Relaxed structures: Cmcm AgCuS(010) on P4/nmm BaHfN2(001)

1 cell of AgCuS(010) on 2 of BaHfN2(001), with [100] along [100]; the film is strained by +4.8% and +1.6% in the plane and −3.5% along its normal. The learned potential PET-MAD placed the film on the substrate, for up to three pairs of terminations. DFT then relaxed up to 6 Å on each side of the interface, with the rest of the substrate held and the rest of the film rigid, and the same atoms of each slab alone.

The interface (14 Ag, 12 Ba, 14 Cu, 12 Hf, 24 N and 14 S atoms), relaxed in r2SCAN+rVV10:
90
Lattice="4.1228 0 0 0 8.2456 0 0 0 61.44" pbc="T T F"
Ba 0.004 2.057 6.978
Ba 0.004 6.18 6.978
N 2.055 4.116 7.327
N 2.055 8.239 7.327
Hf 2.061 4.12 9.291
Hf 2.061 8.243 9.291
N 2.062 2.059 10.013
N 0 4.122 10.011
N 2.062 6.182 10.013
N 0 8.244 10.011
Hf 0.001 2.061 10.723
Hf 0.001 6.183 10.723
N 0 2.061 12.701
N 0 6.184 12.701
Ba 2.061 0 12.919
Ba 2.061 4.123 12.919
Ba 0 2.061 15.451
Ba 0 6.184 15.451
N 2.061 0 15.668
N 2.061 4.123 15.668
Hf 2.061 0 17.648
Hf 2.061 4.123 17.648
N 0 0 18.363
N 2.061 2.061 18.363
N 0 4.123 18.363
N 2.061 6.184 18.363
Hf 0 2.061 19.077
Hf 0 6.184 19.077
N 0 2.061 21.057
N 0 6.184 21.057
Ba 2.061 0 21.275
Ba 2.061 4.123 21.275
Ba 0 2.061 23.806
Ba 0 6.184 23.806
N 2.061 0 24.024
N 2.061 4.123 24.024
Hf 2.062 4.128 26.011
Hf 2.062 8.236 26.013
N 2.062 2.059 26.668
N 0.001 4.127 26.682
N 2.062 6.182 26.711
N 0.001 8.233 26.696
Hf 0.001 2.061 27.395
Hf 0.001 6.175 27.449
N 0.002 2.084 29.341
N 0.001 6.194 29.41
Ba 2.062 8.232 29.811
Ba 2.067 4.021 29.863
S 2.059 1.949 32.473
Cu 4.112 1.819 33.31
Ag 2.079 8.097 33.724
Ag 2.057 3.485 34.487
Cu 3.943 5.444 34.63
S 1.879 6.023 34.913
S 0.111 1.193 35.647
Cu 2.151 1.44 36.516
Ag 4.105 3.453 36.625
Cu 2.282 5.521 37.191
Ag 0.11 7.662 37.389
S 0.196 5.359 38.181
S 2.259 1.236 38.84
Cu 0.197 1.235 39.783
Ag 2.26 3.299 40.132
Ag 2.256 7.413 40.119
Cu 0.196 5.357 40.477
S 2.258 5.359 41.421
S 0.198 1.236 42.08
Cu 2.258 1.235 43.024
Ag 0.198 3.299 43.373
Ag 0.195 7.413 43.359
Cu 2.257 5.357 43.718
S 0.196 5.359 44.662
S 2.259 1.236 45.321
Cu 0.197 1.235 46.264
Ag 2.26 3.299 46.614
Ag 2.256 7.413 46.6
Cu 0.196 5.357 46.959
S 2.258 5.359 47.903
S 0.198 1.236 48.562
Cu 2.258 1.233 49.498
Ag 0.201 3.329 49.808
Ag 0.203 7.381 49.794
Cu 2.27 5.35 50.219
S 0.208 5.359 51.149
S 2.268 1.241 51.858
Cu 0.206 1.217 52.426
Ag 2.272 3.4 53.016
Ag 2.274 7.315 53.006
Cu 0.212 5.355 53.527
S 2.273 5.361 54.434

The strained slab of Cmcm AgCuS(010) alone (14 Ag, 14 Cu and 14 S atoms), relaxed in r2SCAN+rVV10:
42
Lattice="4.1228 0 0 0 8.2456 0 0 0 35.84" pbc="T T F"
S 2.149 1.323 6.876
Cu 0.088 1.308 7.739
Ag 2.152 3.273 8.293
Ag 2.148 7.603 8.289
Cu 0.094 4.981 9.032
S 2.155 5.47 9.435
S 0.085 1.228 10.148
Cu 2.147 1.225 11.075
Ag 0.088 3.283 11.451
Ag 0.083 7.494 11.579
Cu 2.136 5.396 11.771
S 0.075 5.356 12.738
S 2.138 1.233 13.397
Cu 0.076 1.232 14.341
Ag 2.139 3.295 14.69
Ag 2.135 7.41 14.676
Cu 0.075 5.354 15.035
S 2.137 5.356 15.979
S 0.077 1.233 16.638
Cu 2.137 1.232 17.581
Ag 0.077 3.295 17.93
Ag 0.074 7.41 17.917
Cu 2.136 5.354 18.276
S 0.075 5.356 19.22
S 2.138 1.233 19.878
Cu 0.076 1.232 20.822
Ag 2.139 3.295 21.171
Ag 2.135 7.41 21.158
Cu 0.075 5.354 21.516
S 2.137 5.356 22.46
S 0.077 1.233 23.119
Cu 2.137 1.23 24.055
Ag 0.08 3.326 24.366
Ag 0.082 7.378 24.352
Cu 2.149 5.347 24.777
S 0.087 5.356 25.706
S 2.147 1.238 26.415
Cu 0.085 1.214 26.983
Ag 2.151 3.397 27.573
Ag 2.153 7.312 27.563
Cu 0.091 5.352 28.084
S 2.153 5.358 28.992
